Relaxed point defects in Ge2MgLi4TeSe6 (Cc)

Each is one defect in a periodic cell, named by the atoms that it adds and removes. Nearby atoms may have rearranged, and its site needn't be the most stable one. Unless it was free, the lattice is the bulk crystal's, which may come from another functional.

Te in place of one Li atom (Ge8Li15Mg4Se24Te5, charge -2, atomic moments summing to 0.6 μB), loosely relaxed in r2SCAN:
56
Lattice="-9.0818 3.5973 -0.0232 0.6221 0 -10.7072 -9.0818 -10.7918 -0.0232" pbc="T T T"
Ge -8.616 -9.726 -10.705
Se -5.231 1.034 -10.329
Ge -13.669 -4.972 -10.016
Se -13.01 -1.905 -10.046
Ge -4.572 -1.181 -10.039
Se -10.437 -8.529 -9.747
Se -10.088 -1.08 -9.568
Li -9.85 -5.999 -9.272
Te -6.569 -2.547 -9.05
Li -9.858 1.352 -9.105
Te -15.784 -6.367 -8.962
Li -5.953 -5.199 -8.35
Se -2.973 -1.398 -8.289
Se -11.961 -5.222 -8.161
Li -6.143 1.853 -8.144
Mg -11.519 -2.72 -7.946
Mg -2.277 1.005 -7.671
Se -8.169 -6.051 -7.355
Se -8.315 1.086 -7.169
Li -7.449 -8.367 -6.652
Se -13.324 -8.482 -6.571
Se -4.203 -4.868 -6.561
Li -7.544 -1.238 -6.649
Se -9.559 -2.656 -6.072
Li -3.648 -2.417 -6.034
Se -9.471 -9.813 -5.901
Li -12.769 -5.984 -5.937
Ge -8.906 -4.855 -5.486
Ge -8.895 2.354 -5.315
Se -5.58 -1.122 -5.044
Se -14.668 -4.602 -4.917
Ge -4.974 -5.956 -4.638
Ge -5.004 1.106 -4.647
Se -10.733 -5.953 -4.405
Se -10.771 1.246 -4.377
Li -10.28 -1.318 -4.003
Li -10.285 -8.41 -3.903
Te -7.076 -4.798 -3.577
Te -6.902 2.594 -3.607
Se -12.41 -9.401 -3.005
Se -12.4 -2.231 -2.957
Li -6.469 -2.116 -2.921
Li -15.316 -4.79 -2.447
Mg -11.661 -4.614 -2.36
Mg -2.508 -0.929 -2.356
Se -8.686 -8.642 -1.966
Se -8.582 -1.145 -2.03
Se -13.482 -6.112 -1.327
Se -4.501 -2.212 -1.342
Li -7.778 1.114 -1.29
Li -12.303 -0.711 -0.915
Li -13.003 -8.487 -0.704
Se -9.808 -4.512 -0.588
Se -9.826 2.425 -0.527
Te -6.786 -6.506 -0.194
Ge -9.16 -2.334 -0.104

Te in place of one Mg atom (Ge8Li16Mg3Se24Te5, charge +2), loosely relaxed in r2SCAN:
56
Lattice="-9.0818 3.5973 -0.0232 0.6221 0 -10.7072 -9.0818 -10.7918 -0.0232" pbc="T T T"
Se -5.197 1.027 -10.376
Se -4.859 -6.191 -10.046
Ge -13.624 -4.929 -9.979
Ge -4.498 -1.149 -10.029
Se -10.174 -1.098 -9.931
Se -10.39 -8.49 -9.786
Li -9.774 -6.069 -9.323
Li -9.772 1.469 -9.301
Te -15.688 -6.124 -8.956
Te -6.521 -2.522 -9.024
Se -2.88 -1.421 -8.326
Se -11.955 -5.283 -8.245
Li -6.035 1.928 -8.195
Li -6.134 -5.19 -8.089
Te -11.541 -2.591 -7.978
Mg -2.171 0.982 -7.687
Se -8.273 -6.148 -7.296
Se -8.257 1.178 -7.316
Li -7.416 -1.067 -6.727
Se -13.206 -8.448 -6.65
Li -7.455 -8.386 -6.56
Se -4.28 -4.714 -6.404
Se -9.556 -2.677 -6.103
Li -3.506 -2.187 -5.996
Se -9.409 -9.811 -5.889
Li -12.73 -6.069 -5.884
Ge -8.964 -4.973 -5.444
Ge -8.846 2.348 -5.402
Se -5.511 -1.021 -5.075
Se -14.611 -4.648 -4.992
Ge -4.856 1.187 -4.7
Ge -4.966 -6.056 -4.532
Se -10.682 1.257 -4.384
Se -10.735 -6.005 -4.336
Li -10.302 -1.208 -3.949
Li -10.088 -8.471 -3.805
Te -6.987 -4.569 -3.711
Te -6.884 2.478 -3.655
Se -12.323 -9.369 -3.002
Se -12.373 -2.223 -2.92
Li -15.44 -5.642 -2.822
Li -6.251 -1.836 -2.85
Mg -2.492 -0.946 -2.365
Mg -11.585 -4.604 -2.312
Se -8.535 -1.196 -2.06
Se -8.412 -8.187 -1.854
Li -7.724 1.078 -1.317
Se -13.505 -5.995 -1.209
Se -4.407 -2.332 -1.239
Li -7.531 -5.948 -1.118
Li -12.991 -8.495 -0.722
Li -12.914 -1.144 -0.721
Se -9.621 2.673 -0.683
Se -9.655 -4.61 -0.561
Ge -9.131 -9.496 -0.078
Ge -9.003 -2.403 -0.149

Te in place of one Mg atom (Ge8Li16Mg3Se24Te5, charge +1, atomic moments summing to 0.6 μB), loosely relaxed in r2SCAN:
56
Lattice="-9.0818 3.5973 -0.0232 0.6221 0 -10.7072 -9.0818 -10.7918 -0.0232" pbc="T T T"
Se -5.204 1.02 -10.39
Se -4.881 -6.184 -10.078
Ge -4.48 -1.152 -10.04
Se -10.041 -1.103 -10.02
Ge -13.575 -4.907 -9.941
Se -10.377 -8.472 -9.78
Li -9.841 -6.012 -9.294
Li -9.776 1.429 -9.33
Te -6.477 -2.56 -9.07
Te -15.695 -6.086 -8.976
Se -11.998 -5.355 -8.257
Se -2.864 -1.393 -8.328
Li -6.026 1.989 -8.216
Li -6.072 -5.232 -8.094
Te -11.328 -2.24 -7.842
Mg -2.179 1.015 -7.685
Se -8.278 -6.035 -7.287
Se -8.244 1.194 -7.336
Li -7.395 -1.067 -6.771
Se -13.215 -8.437 -6.622
Li -7.503 -8.326 -6.598
Se -4.333 -4.807 -6.305
Li -12.797 -5.987 -5.963
Se -9.464 -2.525 -5.978
Li -3.537 -2.294 -6.044
Se -9.421 -9.806 -5.881
Ge -8.97 -4.889 -5.415
Ge -8.855 2.345 -5.418
Se -5.495 -1.05 -5.114
Se -14.707 -4.696 -4.955
Ge -4.861 1.157 -4.706
Ge -5.049 -6.111 -4.466
Se -10.793 -5.939 -4.394
Se -10.706 1.259 -4.415
Li -10.358 -1.199 -3.877
Li -10.141 -8.414 -3.826
Te -6.904 2.436 -3.651
Te -7.036 -4.617 -3.612
Se -12.342 -9.382 -2.992
Se -12.424 -2.267 -2.872
Li -6.167 -1.971 -2.919
Li -15.479 -5.693 -2.791
Mg -2.472 -0.948 -2.375
Mg -11.607 -4.635 -2.293
Se -8.429 -1.271 -2.164
Se -8.455 -8.216 -1.886
Li -7.737 1.017 -1.336
Se -13.538 -5.994 -1.215
Se -4.358 -2.345 -1.236
Li -7.535 -6.027 -1.066
Li -12.988 -8.46 -0.701
Li -12.892 -1.173 -0.66
Se -9.614 2.661 -0.69
Se -9.644 -4.642 -0.58
Ge -8.939 -2.437 -0.237
Ge -9.13 -9.501 -0.076

Te in place of one Ge atom (Ge7Li16Mg4Se24Te5, charge +2), loosely relaxed in r2SCAN:
56
Lattice="-9.0818 3.5973 -0.0232 0.6221 0 -10.7072 -9.0818 -10.7918 -0.0232" pbc="T T T"
Se -5.077 1.044 -10.391
Se -5.095 -6.136 -10.277
Ge -4.529 -1.189 -10.047
Ge -13.57 -4.753 -9.918
Se -10.37 -1.241 -9.831
Se -10.355 -8.407 -9.745
Li -9.913 1.254 -9.39
Li -9.779 -5.958 -9.099
Te -15.638 -6.098 -9.02
Te -6.589 -2.427 -9.004
Se -2.945 -1.54 -8.318
Li -6.102 1.942 -8.28
Li -5.986 -5.054 -8.209
Se -12.001 -4.946 -8.151
Mg -2.233 0.871 -7.883
Mg -11.222 -2.542 -7.774
Se -8.315 1.145 -7.401
Se -7.995 -6.125 -7.132
Se -13.207 -8.584 -6.78
Li -7.426 -1.061 -6.656
Li -7.53 -8.559 -6.616
Se -4.013 -4.576 -6.611
Li -12.69 -6.249 -6.063
Se -9.576 -9.799 -6.004
Se -9.335 -2.626 -5.98
Li -3.536 -2.115 -5.891
Ge -8.949 2.399 -5.575
Ge -8.887 -4.86 -5.401
Se -5.581 -0.972 -4.957
Te -4.897 -6.128 -4.826
Se -14.958 -5.821 -4.842
Ge -4.769 1.184 -4.763
Se -10.743 -5.923 -4.422
Se -10.596 1.266 -4.339
Te -15.869 -7.98 -3.965
Li -10.123 -1.235 -3.987
Li -10.168 -8.405 -3.928
Te -6.961 -4.683 -3.521
Se -12.318 -9.324 -3.023
Se -12.289 -2.202 -2.977
Li -6.301 -1.891 -2.761
Li -15.391 -5.248 -2.467
Mg -11.525 -4.635 -2.304
Mg -2.487 -0.909 -2.348
Se -8.535 -1.135 -1.982
Se -8.601 -8.243 -1.921
Se -4.387 -2.339 -1.253
Se -13.453 -5.909 -1.134
Li -7.709 -6.121 -1.041
Li -7.802 1.059 -1.003
Li -12.912 -8.389 -0.713
Li -12.994 -1.183 -0.694
Se -9.631 -4.58 -0.565
Se -9.675 2.677 -0.619
Ge -9.137 -2.326 -0.08
Ge -9.146 -9.491 -0.043

Te in place of one Ge atom (Ge7Li16Mg4Se24Te5, charge +1, atomic moments summing to 0.6 μB), loosely relaxed in r2SCAN:
56
Lattice="-9.0818 3.5973 -0.0232 0.6221 0 -10.7072 -9.0818 -10.7918 -0.0232" pbc="T T T"
Se -5.14 -6.176 -10.353
Se -5.183 1.045 -10.431
Ge -4.543 -1.157 -10.063
Ge -13.594 -4.779 -9.927
Se -10.362 -1.235 -9.852
Se -10.371 -8.447 -9.741
Li -9.886 1.237 -9.321
Li -9.819 -5.988 -9.102
Te -15.662 -6.09 -8.964
Te -6.573 -2.461 -9.033
Se -2.931 -1.441 -8.349
Li -6.083 1.957 -8.268
Li -5.956 -5.104 -8.236
Se -12.002 -4.957 -8.182
Mg -11.171 -2.575 -7.809
Mg -2.2 0.937 -7.753
Se -8.283 1.153 -7.331
Se -8.058 -6.062 -7.159
Se -13.224 -8.533 -6.705
Se -3.95 -4.696 -6.703
Li -7.413 -1.092 -6.658
Li -7.443 -8.45 -6.531
Li -12.666 -6.153 -6.046
Se -9.358 -2.597 -5.974
Li -3.557 -2.233 -5.987
Se -9.468 -9.802 -5.943
Ge -8.872 2.375 -5.457
Ge -8.865 -4.82 -5.365
Se -5.529 -1.012 -4.999
Te -4.96 -6.204 -4.83
Se -14.694 -5.307 -4.82
Ge -4.845 1.189 -4.711
Se -10.719 -5.931 -4.413
Se -10.658 1.27 -4.368
Li -10.179 -1.227 -3.997
Li -10.191 -8.416 -3.915
Te -6.811 2.715 -3.797
Te -7.01 -4.61 -3.475
Se -12.339 -9.353 -2.994
Se -12.295 -2.275 -3.008
Li -6.304 -1.904 -2.824
Li -15.353 -5.165 -2.445
Mg -11.554 -4.694 -2.31
Mg -2.483 -0.934 -2.349
Se -8.536 -1.172 -2.022
Se -8.596 -8.326 -1.922
Se -4.408 -2.332 -1.265
Li -7.761 1.133 -1.31
Li -7.793 -6.114 -1.125
Se -13.467 -5.975 -1.114
Li -12.957 -8.448 -0.687
Li -13.003 -1.202 -0.726
Se -9.676 2.621 -0.595
Se -9.698 -4.592 -0.513
Ge -9.136 -2.336 -0.101
Ge -9.15 -9.541 -0.023

Li in place of one Se atom (Ge8Li17Mg4Se23Te4, charge +1), relaxed in r2SCAN:
56
Lattice="-9.0818 3.5973 -0.0232 0.6221 0 -10.7072 -9.0818 -10.7918 -0.0232" pbc="T T T"
Ge -8.498 -9.514 -10.668
Se -5.138 -6.148 -10.29
Se -5.094 1.011 -10.288
Li -10.573 -5.925 -10.133
Ge -13.572 -4.743 -9.96
Ge -4.541 -1.24 -10.025
Se -10.391 -1.293 -9.772
Se -10.317 -8.414 -9.533
Li -9.843 1.174 -9.269
Te -15.578 -6.114 -8.968
Te -6.63 -2.462 -8.985
Se -2.933 -1.57 -8.306
Li -5.991 -5.11 -8.184
Se -11.946 -4.976 -8.209
Li -5.952 1.934 -8.134
Mg -2.276 0.78 -7.693
Mg -11.162 -2.551 -7.627
Se -8.194 1.239 -7.302
Li -10.671 -7.099 -6.978
Se -13.11 -8.404 -6.585
Se -4.117 -4.872 -6.55
Li -7.442 -1.049 -6.589
Li -7.348 -8.494 -6.548
Li -3.57 -2.415 -5.969
Se -9.445 -9.766 -5.916
Li -12.837 -5.825 -5.904
Se -9.262 -2.667 -5.945
Ge -8.55 -4.994 -5.754
Ge -8.823 2.38 -5.39
Se -5.437 -0.977 -5.021
Se -14.661 -4.545 -4.878
Se -10.573 -5.997 -4.627
Ge -4.853 -5.927 -4.56
Ge -4.797 1.212 -4.61
Se -10.636 1.27 -4.379
Li -10.078 -1.272 -3.945
Li -10.136 -8.402 -3.818
Te -6.881 -4.616 -3.635
Te -6.842 2.558 -3.637
Se -12.227 -2.201 -2.96
Se -12.274 -9.365 -2.906
Li -6.348 -1.923 -2.859
Li -15.359 -5.562 -2.695
Mg -11.46 -4.601 -2.586
Mg -2.484 -0.987 -2.319
Se -8.514 -1.031 -1.926
Se -8.512 -8.306 -1.837
Li -7.605 -6.035 -1.293
Se -4.435 -2.366 -1.252
Li -7.675 1.204 -1.186
Se -13.338 -5.937 -1.134
Se -9.589 -4.548 -0.755
Li -12.949 -1.244 -0.725
Li -12.909 -8.477 -0.599
Se -9.694 2.666 -0.516
Ge -9.161 -2.309 -0.109

Li in place of one Se atom (Ge8Li17Mg4Se23Te4, charge +3), relaxed in r2SCAN:
56
Lattice="-9.0818 3.5973 -0.0232 0.6221 0 -10.7072 -9.0818 -10.7918 -0.0232" pbc="T T T"
Ge -8.545 -2.48 -10.696
Se -4.84 -6.28 -10.643
Se -5.305 0.959 -10.315
Ge -13.48 -4.889 -10.088
Ge -4.544 -1.208 -10.002
Se -10.491 -8.379 -9.751
Se -10.196 -1.287 -9.52
Li -9.832 1.303 -9.211
Te -15.701 -5.932 -9.055
Te -6.499 -2.65 -9.069
Li -9.749 -6.069 -8.991
Li -5.843 -5.266 -8.601
Se -11.968 -5.092 -8.269
Se -2.96 -1.465 -8.272
Li -6.198 2.061 -8.195
Mg -2.454 0.985 -7.777
Mg -11.355 -2.687 -7.666
Se -8.299 1.063 -7.164
Se -7.945 -5.861 -6.904
Li -7.406 -1.311 -6.9
Li -7.58 -8.466 -6.585
Se -13.365 -8.393 -6.601
Se -4.212 -4.865 -6.602
Se -9.584 -9.826 -6.069
Li -12.826 -5.938 -6.055
Li -3.762 -2.32 -5.965
Se -9.512 -2.492 -5.764
Ge -5.888 -6.043 -5.478
Ge -8.999 2.409 -5.413
Ge -8.984 -4.672 -5.06
Se -14.736 -4.676 -5.018
Se -5.719 -0.982 -4.938
Ge -5.014 1.253 -4.659
Li -8.213 -0.213 -4.62
Se -10.847 -5.871 -4.363
Se -10.778 1.211 -4.35
Li -10.347 -8.438 -4.134
Li -10.655 -1.454 -3.74
Te -7.066 2.55 -3.585
Te -6.906 -4.637 -3.509
Se -12.42 -9.345 -3.004
Li -15.561 -5.38 -2.744
Li -6.377 -1.895 -2.679
Mg -2.533 -0.919 -2.332
Se -8.871 -8.138 -1.954
Se -8.77 -1.305 -1.973
Mg -10.976 -6.231 -1.781
Se -13.543 -6.151 -1.281
Li -7.57 -6.119 -1.195
Se -4.405 -2.346 -1.232
Li -7.885 1.012 -1.225
Li -13.156 -8.591 -0.671
Se -9.735 2.687 -0.572
Se -9.497 -4.799 -0.275
Li -12.774 -0.977 -0.282
Ge -9.26 -9.47 -0.032

Li in place of one Se atom (Ge8Li17Mg4Se23Te4, charge -1), loosely relaxed in r2SCAN:
56
Lattice="-9.0818 3.5973 -0.0232 0.6221 0 -10.7072 -9.0818 -10.7918 -0.0232" pbc="T T T"
Ge -8.596 -9.613 -10.622
Se -5.232 -6.058 -10.524
Li -10.57 -5.924 -10.209
Se -5.14 1.061 -10.241
Ge -4.602 -1.199 -10.012
Ge -13.419 -4.605 -9.756
Se -10.441 -1.283 -9.782
Se -10.421 -8.447 -9.565
Li -9.886 1.164 -9.265
Te -15.693 -6.104 -9.032
Te -6.686 -2.414 -8.949
Li -5.902 -5.072 -8.414
Se -2.971 -1.531 -8.304
Li -6.048 2.101 -8.127
Se -11.112 -5.031 -7.993
Mg -2.361 0.841 -7.702
Mg -11.022 -2.567 -7.556
Se -8.236 1.221 -7.278
Li -10.292 -7.115 -6.967
Se -13.156 -8.367 -6.56
Se -4.114 -4.951 -6.632
Li -7.423 -1.026 -6.562
Li -7.231 -8.869 -6.483
Li -12.535 -5.737 -6.01
Li -3.624 -2.486 -6.019
Se -9.53 -9.779 -5.88
Ge -8.698 -4.939 -5.885
Se -9.214 -2.543 -5.786
Ge -8.887 2.364 -5.374
Se -5.447 -0.99 -5.012
Se -14.504 -4.644 -4.894
Ge -4.86 -5.967 -4.608
Ge -4.845 1.221 -4.618
Se -10.501 -6.025 -4.493
Se -10.709 1.244 -4.386
Li -10.193 -8.422 -3.766
Li -10.082 -1.238 -3.827
Te -6.888 -4.722 -3.671
Te -6.882 2.601 -3.646
Se -12.242 -2.186 -2.994
Se -12.342 -9.388 -2.897
Li -6.415 -2.071 -2.902
Li -15.289 -5.41 -2.567
Mg -11.566 -4.623 -2.592
Mg -2.559 -1.003 -2.326
Se -8.463 -0.997 -1.893
Se -8.6 -8.423 -1.831
Li -7.724 -6.094 -1.372
Se -4.51 -2.329 -1.24
Li -7.692 1.256 -1.169
Se -13.273 -5.912 -1.143
Se -9.604 -4.48 -0.845
Li -13.033 -1.232 -0.766
Li -12.984 -8.377 -0.627
Se -9.787 2.563 -0.557
Ge -9.198 -2.289 -0.11

Li in place of one Se atom (Ge8Li17Mg4Se23Te4, charge -3), loosely relaxed in r2SCAN:
56
Lattice="-9.0818 3.5973 -0.0232 0.6221 0 -10.7072 -9.0818 -10.7918 -0.0232" pbc="T T T"
Ge -8.469 -9.548 -10.705
Se -5.554 -6.006 -10.719
Ge -8.609 -2.431 -10.52
Li -11.028 -5.885 -10.182
Se -4.844 1.259 -10.097
Ge -4.817 -1.289 -9.992
Ge -13.518 -4.376 -9.873
Se -10.272 -8.342 -9.733
Se -10.563 -1.335 -9.726
Li -9.979 1.173 -9.145
Te -15.647 -5.9 -8.963
Li -8.68 -5.322 -8.832
Li -5.212 -4.714 -8.704
Te -7.213 -2.976 -8.428
Se -3.008 -1.515 -8.21
Mg -2.749 0.969 -8.175
Li -6.078 2.207 -8.151
Se -11.027 -5.116 -7.837
Mg -10.942 -2.622 -7.466
Se -8.168 1.098 -7.259
Se -3.945 -4.905 -6.56
Li -7.408 -8.604 -6.461
Se -13.233 -8.399 -6.502
Li -7.6 -1.179 -6.351
Se -9.551 -9.88 -6.058
Li -12.335 -6.012 -5.899
Ge -8.925 -5.01 -5.883
Li -3.545 -2.394 -5.94
Se -9.429 -2.626 -5.437
Ge -8.864 2.352 -5.425
Se -14.413 -4.651 -5.066
Se -5.506 -1.076 -4.922
Ge -4.79 -5.987 -4.612
Ge -4.872 1.133 -4.606
Se -10.611 1.21 -4.308
Se -10.46 -6.121 -4.239
Li -10.225 -8.585 -3.971
Te -6.793 -4.671 -3.788
Te -6.891 2.498 -3.596
Li -10.004 -1.2 -3.45
Li -15.305 -5.572 -2.863
Se -12.252 -2.256 -2.903
Se -3.224 1.332 -2.904
Li -6.187 -2.164 -2.703
Mg -11.633 -4.681 -2.529
Mg -2.398 -1.025 -2.253
Se -8.537 -8.544 -2.022
Li -7.985 -6.077 -1.734
Se -8.274 -1.147 -1.544
Se -13.487 -5.881 -1.198
Se -4.226 -2.367 -1.231
Li -7.499 1.23 -0.928
Li -4.096 -4.825 -0.789
Li -12.887 -8.323 -0.749
Se -9.782 -4.603 -0.657
Se -9.633 2.579 -0.427

Li in place of one Se atom (Ge8Li17Mg4Se23Te4, charge +2, atomic moments summing to 0.5 μB), loosely relaxed in r2SCAN:
56
Lattice="-9.0818 3.5973 -0.0232 0.6221 0 -10.7072 -9.0818 -10.7918 -0.0232" pbc="T T T"
Ge -8.502 -9.528 -10.68
Se -5.076 -6.173 -10.341
Se -5.085 0.986 -10.292
Li -10.569 -5.955 -10.158
Ge -13.568 -4.775 -9.975
Ge -4.534 -1.26 -10.033
Se -10.369 -1.279 -9.766
Se -10.305 -8.423 -9.527
Li -9.826 1.187 -9.282
Te -15.558 -6.181 -9.009
Te -6.627 -2.476 -8.998
Li -5.89 -5.076 -8.297
Se -2.929 -1.604 -8.321
Se -11.932 -4.996 -8.225
Li -5.941 1.896 -8.138
Mg -11.246 -2.553 -7.693
Mg -2.298 0.754 -7.722
Se -8.197 1.236 -7.31
Li -10.718 -7.162 -7.019
Se -13.105 -8.388 -6.597
Se -4.138 -4.846 -6.55
Li -7.369 -1.011 -6.614
Li -7.288 -8.747 -6.546
Li -12.891 -5.816 -5.965
Se -9.295 -2.591 -5.973
Li -3.557 -2.384 -5.977
Se -9.47 -9.786 -5.932
Ge -8.693 -4.764 -5.36
Ge -8.827 2.369 -5.397
Se -5.413 -0.956 -5.028
Se -14.684 -4.538 -4.858
Se -10.603 -6.009 -4.611
Ge -4.84 -5.943 -4.586
Ge -4.793 1.239 -4.618
Se -10.653 1.287 -4.384
Li -10.097 -1.17 -3.892
Li -10.096 -8.469 -3.812
Te -6.849 2.567 -3.642
Te -6.812 -4.564 -3.536
Se -12.222 -2.199 -2.99
Se -12.271 -9.335 -2.917
Li -6.31 -1.791 -2.84
Li -15.372 -5.584 -2.673
Mg -11.53 -4.595 -2.517
Mg -2.501 -0.966 -2.331
Se -8.513 -1.028 -1.926
Se -8.511 -8.302 -1.836
Se -4.435 -2.381 -1.267
Li -7.634 -6.061 -1.225
Li -7.679 1.212 -1.176
Se -13.339 -5.981 -1.141
Se -9.604 -4.543 -0.768
Li -12.896 -1.23 -0.733
Li -12.9 -8.51 -0.59
Se -9.712 2.664 -0.535
Ge -9.155 -2.311 -0.11

Li in place of one Te atom (Ge8Li17Mg4Se24Te3, charge +1), relaxed in r2SCAN:
56
Lattice="-9.0818 3.5973 -0.0232 0.6221 0 -10.7072 -9.0818 -10.7918 -0.0232" pbc="T T T"
Se -5.428 -6.135 -10.444
Ge -14.102 -4.819 -10.226
Se -4.875 1.12 -10.133
Ge -4.391 -1.162 -9.986
Se -10.443 -1.367 -9.804
Se -9.904 -8.394 -9.713
Li -10.096 -5.844 -9.347
Li -9.873 0.999 -9.265
Te -6.542 -2.438 -9.027
Se -12.434 -5.087 -8.491
Li -8.405 3.36 -8.44
Se -2.772 -1.384 -8.258
Li -6.158 -5.168 -8.215
Mg -11.271 -9.695 -7.865
Mg -11.509 -2.725 -7.822
Li -5.642 0.886 -7.686
Se -8.422 -5.896 -7.339
Se -8.148 1.107 -7.274
Se -4.178 -4.754 -6.657
Se -13.102 -8.412 -6.519
Li -7.551 -1.257 -6.535
Li -7.566 -7.987 -6.349
Se -9.201 -9.905 -6.176
Li -12.66 -5.909 -6.078
Se -9.632 -2.544 -5.961
Li -3.448 -2.357 -5.967
Ge -8.968 -4.727 -5.41
Ge -8.723 2.295 -5.332
Se -14.544 -4.523 -5.138
Se -5.417 -0.99 -5.102
Ge -4.887 -5.904 -4.717
Ge -4.714 1.168 -4.575
Se -10.74 -5.891 -4.36
Se -10.589 1.355 -4.266
Li -10.245 -8.427 -4.186
Li -10.172 -1.177 -3.819
Te -6.918 -4.542 -3.728
Te -6.768 2.503 -3.592
Li -15.391 -5.52 -3.048
Se -12.389 -2.102 -2.98
Se -12.16 -9.396 -2.9
Li -6.205 -1.883 -2.837
Mg -11.724 -4.514 -2.361
Se -8.498 -8.318 -2.199
Mg -2.135 -0.89 -2.077
Se -8.442 -1.063 -1.905
Li -7.839 -6.005 -1.508
Se -13.667 -5.985 -1.308
Se -4.233 -2.257 -1.208
Li -7.459 1.132 -1.088
Se -9.746 -4.56 -0.652
Li -13.103 -1.24 -0.704
Li -12.671 -8.326 -0.604
Se -9.232 2.772 -0.294
Ge -8.484 -9.266 -0.077
Ge -9.156 -2.35 -0.102

Li in place of one Te atom (Ge8Li17Mg4Se24Te3, charge +3), loosely relaxed in r2SCAN:
56
Lattice="-9.0818 3.5973 -0.0232 0.6221 0 -10.7072 -9.0818 -10.7918 -0.0232" pbc="T T T"
Se -5.264 -6.202 -10.357
Ge -13.1 -4.465 -10.247
Se -5.149 1.127 -10.152
Ge -4.571 -1.138 -10.11
Se -10.406 -1.225 -9.769
Se -10.258 -8.308 -9.749
Li -9.682 -5.768 -9.408
Li -9.867 1.231 -9.227
Te -6.589 -2.451 -9.027
Se -11.861 -4.951 -8.397
Se -2.96 -1.366 -8.362
Li -5.983 -5.143 -8.146
Mg -2.204 1.003 -7.798
Mg -11.201 -2.514 -7.673
Li -5.488 0.435 -7.643
Se -8.207 -5.955 -7.37
Se -8.062 1.243 -7.355
Li -15.687 -7.49 -7.176
Se -13.241 -8.394 -6.621
Se -4.09 -4.819 -6.596
Li -7.61 -1.152 -6.601
Se -9.265 -9.854 -6.155
Li -12.597 -5.927 -6.071
Li -3.612 -2.361 -6.11
Li -7.643 -7.931 -6.038
Se -9.456 -2.571 -5.799
Ge -8.832 -4.802 -5.456
Ge -8.876 2.298 -5.427
Se -14.501 -4.637 -5.084
Se -5.492 -0.945 -5.147
Ge -4.827 -5.991 -4.691
Ge -4.898 1.242 -4.629
Se -10.639 -5.985 -4.487
Se -10.736 1.239 -4.507
Li -10.277 -8.507 -4.147
Li -10.217 -1.188 -3.771
Te -6.883 -4.691 -3.697
Te -6.923 2.564 -3.637
Se -12.337 -9.361 -2.959
Li -6.481 -1.919 -2.976
Li -15.375 -5.523 -2.911
Se -12.372 -2.18 -2.93
Mg -11.491 -4.542 -2.535
Mg -2.629 -1.037 -2.479
Se -8.592 -8.303 -2.127
Se -8.534 -0.925 -1.91
Li -7.763 -6.018 -1.394
Se -13.459 -5.915 -1.286
Se -4.563 -2.309 -1.335
Li -7.593 1.244 -1.169
Li -3.932 -4.713 -0.675
Se -9.635 -4.464 -0.731
Se -9.776 2.629 -0.672
Ge -9.669 -9.495 -0.553
Li -12.993 -8.407 -0.628
Ge -9.156 -2.232 -0.104

Li in place of one Te atom (Ge8Li17Mg4Se24Te3, charge -1), relaxed in r2SCAN:
56
Lattice="-9.0818 3.5973 -0.0232 0.6221 0 -10.7072 -9.0818 -10.7918 -0.0232" pbc="T T T"
Ge -8.28 -9.627 -10.537
Se -5.208 1.169 -10.354
Se -5.199 -6.342 -10.223
Ge -4.56 -1.074 -10.128
Se -10.341 -8.423 -9.846
Ge -13.863 -5.124 -9.762
Se -10.377 -1.214 -9.779
Li -9.92 1.307 -9.374
Li -9.873 -6.004 -9.254
Te -6.578 -2.374 -9.02
Li -15.582 -7.346 -8.891
Se -2.975 -1.228 -8.354
Se -11.881 -5.001 -8.266
Li -5.982 -5.158 -8.212
Mg -11.223 -9.593 -7.822
Mg -11.343 -2.633 -7.787
Li -5.541 0.638 -7.737
Se -8.034 1.563 -7.522
Se -8.171 -5.949 -7.274
Li -7.761 -0.92 -6.771
Se -13.25 -8.321 -6.676
Se -4.099 -4.772 -6.558
Li -7.511 -8.075 -6.223
Li -12.538 -5.856 -6.059
Li -3.633 -2.276 -6.111
Se -9.422 -9.661 -5.937
Se -9.467 -2.55 -5.927
Ge -8.787 2.507 -5.497
Ge -8.859 -4.777 -5.394
Se -5.623 -0.876 -5.279
Se -14.48 -4.594 -4.994
Ge -4.886 1.288 -4.712
Ge -4.832 -5.955 -4.64
Se -10.63 1.288 -4.614
Se -10.666 -5.876 -4.341
Li -10.195 -1.191 -3.888
Li -10.184 -8.371 -3.767
Te -6.884 2.623 -3.667
Te -6.894 -4.679 -3.606
Li -6.33 -1.963 -3.023
Se -3.271 1.319 -3.004
Se -12.32 -2.128 -2.913
Li -15.346 -5.396 -2.732
Mg -2.429 -1.058 -2.424
Mg -11.649 -4.575 -2.27
Se -8.488 -1.156 -2.002
Se -8.53 -8.43 -1.912
Se -4.483 -2.332 -1.288
Li -7.805 1.145 -1.3
Li -7.704 -6.207 -1.155
Se -13.492 -5.967 -1.203
Li -12.891 -8.357 -0.752
Se -9.74 2.55 -0.674
Se -9.653 -4.561 -0.581
Li -13.124 -1.331 -0.603
Ge -9.171 -2.321 -0.104
